Relaxed structures: Fm-3m Pd(111) on Pm-3m ScAl3(111)

13 cells of Pd(111) on 3 of ScAl3(111), with [3-41] along [1-21]; the film is strained by +0.6% and +0.6% in the plane and −0.4% along its normal. The learned potential PET-MAD placed the film on the substrate, for up to three pairs of terminations. DFT then relaxed up to 6 Å on each side of the interface, with the rest of the substrate held and the rest of the film rigid, and the same atoms of each slab alone.

The interface (Al45Pd78Sc15), relaxed in r2SCAN+rVV10:
138
Lattice="0 9.9926 0 -8.6538 -4.9963 0 0 0 35.84" pbc="T T F"
Al -7.195 -4.149 6.531
Al -5.771 -1.688 6.532
Al -7.231 0.847 6.533
Al -4.311 0.848 6.531
Al -1.462 0.847 6.533
Al -2.887 3.308 6.532
Al -4.347 5.843 6.533
Al -1.426 5.844 6.531
Al -0.002 8.304 6.532
Sc -2.889 -1.661 6.618
Sc -5.774 3.335 6.618
Sc -0.005 3.335 6.618
Al -7.203 -2.502 8.934
Al -4.34 -2.502 8.934
Al -2.888 0.013 8.932
Al -7.224 2.494 8.934
Al -4.318 2.494 8.934
Al -1.455 2.494 8.934
Al -5.772 5.01 8.932
Al -0.003 5.01 8.932
Al -1.434 7.49 8.934
Sc -5.772 0.001 8.996
Sc -0.003 0.001 8.996
Sc -2.888 4.997 8.996
Sc -5.769 -3.331 11.313
Al -7.212 -0.833 11.313
Al -4.327 -0.833 11.313
Al -1.442 -0.833 11.313
Al -5.769 1.665 11.313
Sc -2.885 1.665 11.313
Al 0 1.665 11.313
Al -7.212 4.164 11.313
Al -4.327 4.164 11.313
Al -1.442 4.164 11.313
Al -2.885 6.662 11.313
Sc 0 6.662 11.313
Sc -2.903 -1.65 13.648
Sc -8.623 -1.666 13.675
Al -5.766 -1.681 13.657
Al -7.242 0.836 13.663
Al -4.319 0.838 13.666
Al -1.427 0.851 13.691
Sc -5.773 3.299 13.667
Al -2.873 3.314 13.677
Al -7.193 5.818 13.687
Al -4.349 5.82 13.685
Al -1.445 5.847 13.674
Al -0.023 8.349 13.685
Sc -5.81 -0.008 15.941
Al -2.898 0.136 16.02
Al -7.431 2.392 16.001
Sc -2.902 4.986 15.967
Al -1.584 7.612 16.024
Sc -8.611 -4.927 16.051
Al -7.018 -2.571 16.084
Al -4.309 2.423 16.101
Al -1.314 2.607 16.081
Al -5.724 4.731 16.09
Al -0.067 5.01 16.101
Al -4.272 7.518 16.09
Pd -2.777 -1.124 18.049
Pd -2.222 1.586 18.024
Pd -8.277 -2.583 18.108
Pd -5.515 -1.746 18.061
Pd -7.386 0.147 18.117
Pd -4.772 0.933 18.093
Pd -6.696 2.948 18.149
Pd -4.137 3.724 18.12
Pd -1.47 4.332 18.106
Pd -3.447 6.318 18.122
Pd -0.642 6.976 18.064
Pd -6.231 5.672 18.152
Pd -0.189 9.67 18.411
Pd -7.036 -1.391 20.379
Pd -4.364 -0.615 20.362
Pd -6.329 1.315 20.395
Pd -3.707 2.121 20.4
Pd -1.069 2.831 20.415
Pd -5.683 4.058 20.44
Pd -3.016 4.797 20.421
Pd -0.356 5.513 20.413
Pd -5.01 6.717 20.414
Pd -2.319 7.463 20.396
Pd -7.704 -4.054 20.48
Pd -1.769 0.169 20.455
Pd -8.315 3.171 20.493
Pd -3.93 -2.138 22.643
Pd -5.938 -0.242 22.631
Pd -6.598 -2.915 22.658
Pd -8.602 -1.018 22.654
Pd -3.302 0.548 22.653
Pd -0.63 1.306 22.68
Pd -7.925 1.662 22.672
Pd -5.282 2.467 22.655
Pd -2.619 3.235 22.664
Pd -7.268 4.383 22.686
Pd -4.6 5.167 22.671
Pd -1.935 5.925 22.662
Pd -1.279 8.61 22.67
Pd -8.195 -2.547 24.89
Pd -5.533 -1.778 24.89
Pd -2.87 -1.01 24.89
Pd -7.53 0.143 24.89
Pd -4.867 0.912 24.89
Pd -2.204 1.681 24.89
Pd -6.864 2.834 24.89
Pd -4.201 3.602 24.89
Pd -1.538 4.371 24.89
Pd -6.198 5.524 24.89
Pd -3.536 6.293 24.89
Pd -0.873 7.061 24.89
Pd -0.207 9.752 24.89
Pd -7.75 -4.086 27.104
Pd -7.084 -1.396 27.104
Pd -4.421 -0.627 27.104
Pd -1.759 0.142 27.104
Pd -6.418 1.295 27.104
Pd -3.756 2.063 27.104
Pd -1.093 2.832 27.104
Pd -8.415 3.216 27.104
Pd -5.753 3.985 27.104
Pd -3.09 4.754 27.104
Pd -0.427 5.522 27.104
Pd -5.087 6.675 27.104
Pd -2.424 7.444 27.104
Pd -6.644 -2.933 29.346
Pd -3.981 -2.165 29.346
Pd -8.641 -1.012 29.346
Pd -5.978 -0.243 29.346
Pd -3.315 0.526 29.346
Pd -0.652 1.294 29.346
Pd -7.975 1.679 29.346
Pd -5.312 2.447 29.346
Pd -2.65 3.216 29.346
Pd -7.309 4.369 29.346
Pd -4.646 5.138 29.346
Pd -1.984 5.906 29.346
Pd -1.318 8.597 29.346

The strained slab of Fm-3m Pd(111) alone (Pd78), relaxed in r2SCAN+rVV10:
78
Lattice="0 9.9926 0 -8.6538 -4.9963 0 0 0 25.6" pbc="T T F"
Pd -8.141 -2.542 7.239
Pd -5.478 -1.772 7.239
Pd -2.815 -1.005 7.24
Pd -7.473 0.15 7.239
Pd -4.81 0.919 7.239
Pd -2.15 1.687 7.24
Pd -6.807 2.84 7.239
Pd -4.147 3.61 7.24
Pd -1.482 4.377 7.24
Pd -6.143 5.531 7.239
Pd -3.48 6.299 7.239
Pd -0.817 7.066 7.24
Pd -0.153 9.757 7.236
Pd -7.698 -4.079 9.482
Pd -7.032 -1.39 9.482
Pd -4.37 -0.618 9.482
Pd -1.706 0.149 9.482
Pd -6.367 1.302 9.482
Pd -3.706 2.072 9.483
Pd -1.042 2.839 9.483
Pd -8.362 3.225 9.482
Pd -5.701 3.994 9.483
Pd -3.037 4.763 9.483
Pd -0.373 5.529 9.483
Pd -5.034 6.684 9.482
Pd -2.37 7.452 9.483
Pd -6.587 -2.925 11.694
Pd -3.925 -2.155 11.694
Pd -8.585 -1.004 11.694
Pd -5.923 -0.234 11.694
Pd -3.26 0.535 11.694
Pd -0.596 1.303 11.694
Pd -7.92 1.687 11.694
Pd -5.258 2.456 11.694
Pd -2.594 3.225 11.694
Pd -7.254 4.378 11.695
Pd -4.59 5.147 11.694
Pd -1.928 5.915 11.695
Pd -1.262 8.607 11.695
Pd -8.14 -2.539 13.907
Pd -5.477 -1.771 13.907
Pd -2.814 -1.002 13.907
Pd -7.474 0.151 13.907
Pd -4.811 0.92 13.907
Pd -2.149 1.688 13.907
Pd -6.809 2.841 13.907
Pd -4.146 3.61 13.907
Pd -1.483 4.379 13.907
Pd -6.143 5.532 13.907
Pd -3.48 6.3 13.907
Pd -0.817 7.069 13.907
Pd -0.152 9.759 13.907
Pd -7.694 -4.078 16.122
Pd -7.029 -1.388 16.122
Pd -4.366 -0.619 16.122
Pd -1.703 0.149 16.122
Pd -6.363 1.302 16.122
Pd -3.7 2.071 16.122
Pd -1.038 2.84 16.122
Pd -8.36 3.224 16.122
Pd -5.697 3.993 16.122
Pd -3.035 4.761 16.122
Pd -0.372 5.53 16.122
Pd -5.032 6.683 16.122
Pd -2.369 7.452 16.122
Pd -6.588 -2.926 18.364
Pd -3.926 -2.157 18.364
Pd -8.585 -1.004 18.364
Pd -5.923 -0.235 18.364
Pd -3.26 0.533 18.364
Pd -0.597 1.302 18.364
Pd -7.92 1.686 18.364
Pd -5.257 2.455 18.364
Pd -2.594 3.224 18.364
Pd -7.254 4.377 18.364
Pd -4.591 5.145 18.364
Pd -1.928 5.914 18.364
Pd -1.263 8.604 18.364
